Relaxed surfaces of PuPd2 (I4/mmm)

Miller indices refer to the conventional cell with roughly a = 4.0 Å, c = 14.0 Å. A slab's termination, or an adsorbate's site, needn't be the most stable one. Unless it was free, the lattice is the bulk crystal's, which may come from another functional.

A (001) slab (16 Pd and 8 Pu atoms), relaxed in RPBE:
24
Lattice="5.9279 0 0 0 5.9487 0 0 0 26.7801" pbc="T T F"
Pu 2.964 0 7.659
Pu 0 2.974 7.659
Pd 0 0 7.928
Pd 2.964 2.974 7.928
Pd 1.482 1.487 9.843
Pd 4.446 1.487 9.843
Pd 1.482 4.462 9.843
Pd 4.446 4.462 9.843
Pd 0 0 11.764
Pd 2.964 2.974 11.764
Pu 2.964 0 12.06
Pu 0 2.974 12.06
Pu 0 0 14.72
Pu 2.964 2.974 14.72
Pd 2.964 0 15.016
Pd 0 2.974 15.016
Pd 1.482 1.487 16.937
Pd 4.446 1.487 16.937
Pd 1.482 4.462 16.937
Pd 4.446 4.462 16.937
Pd 2.964 0 18.852
Pd 0 2.974 18.852
Pu 0 0 19.121
Pu 2.964 2.974 19.121

A (001) slab with H added as an adsorbate (1 H, 16 Pd and 8 Pu atoms), relaxed in RPBE with the first 16 atoms held:
25
Lattice="5.9279 0 0 0 5.9487 0 0 0 26.7801" pbc="T T F"
Pu 2.964 0 6.409
Pu 0 2.974 6.409
Pd 0 0 6.678
Pd 2.964 2.974 6.678
Pd 1.482 1.487 8.593
Pd 4.446 1.487 8.593
Pd 1.482 4.462 8.593
Pd 4.446 4.462 8.593
Pd 0 0 10.514
Pd 2.964 2.974 10.514
Pu 2.964 0 10.81
Pu 0 2.974 10.81
Pu 0 0 13.47
Pu 2.964 2.974 13.47
Pd 2.964 0 13.766
Pd 0 2.974 13.766
Pd 1.496 1.474 15.686
Pd 4.437 1.47 15.686
Pd 1.499 4.472 15.685
Pd 4.434 4.475 15.689
Pd 5.921 2.982 17.541
Pd 3.001 5.912 17.69
Pu 0.022 0.013 17.877
Pu 2.953 2.951 17.877
H 2.539 0.429 19.216

A (001) slab with H added as an adsorbate (1 H, 16 Pd and 8 Pu atoms, net moment 0.1 μB), relaxed in RPBE with the first 16 atoms held:
25
Lattice="5.9279 0 0 0 5.9487 0 0 0 26.7801" pbc="T T F"
Pu 2.964 0 6.409
Pu 0 2.974 6.409
Pd 0 0 6.678
Pd 2.964 2.974 6.678
Pd 1.482 1.487 8.593
Pd 4.446 1.487 8.593
Pd 1.482 4.462 8.593
Pd 4.446 4.462 8.593
Pd 0 0 10.514
Pd 2.964 2.974 10.514
Pu 2.964 0 10.81
Pu 0 2.974 10.81
Pu 0 0 13.47
Pu 2.964 2.974 13.47
Pd 2.964 0 13.766
Pd 0 2.974 13.766
Pd 1.472 1.502 15.695
Pd 4.456 1.502 15.695
Pd 1.472 4.446 15.695
Pd 4.456 4.446 15.695
Pd 2.964 0 17.556
Pd 0 2.974 17.693
Pu 0 0 17.865
Pu 2.964 2.974 17.907
H 0 2.974 19.329

A (001) slab with CO added as an adsorbate (1 C, 1 O, 16 Pd and 8 Pu atoms), relaxed in RPBE with the first 16 atoms held:
26
Lattice="5.9279 0 0 0 5.9487 0 0 0 26.7801" pbc="T T F"
Pu 2.964 0 6.409
Pu 0 2.974 6.409
Pd 0 0 6.678
Pd 2.964 2.974 6.678
Pd 1.482 1.487 8.593
Pd 4.446 1.487 8.593
Pd 1.482 4.462 8.593
Pd 4.446 4.462 8.593
Pd 0 0 10.514
Pd 2.964 2.974 10.514
Pu 2.964 0 10.81
Pu 0 2.974 10.81
Pu 0 0 13.47
Pu 2.964 2.974 13.47
Pd 2.964 0 13.766
Pd 0 2.974 13.766
Pd 1.499 1.467 15.706
Pd 4.428 1.468 15.704
Pd 1.5 4.481 15.706
Pd 4.427 4.48 15.705
Pd 0 2.975 17.557
Pd 2.963 0 17.711
Pu 2.962 2.975 17.855
Pu 5.927 5.947 17.857
C 2.976 0.018 19.616
O 2.969 0.023 20.789
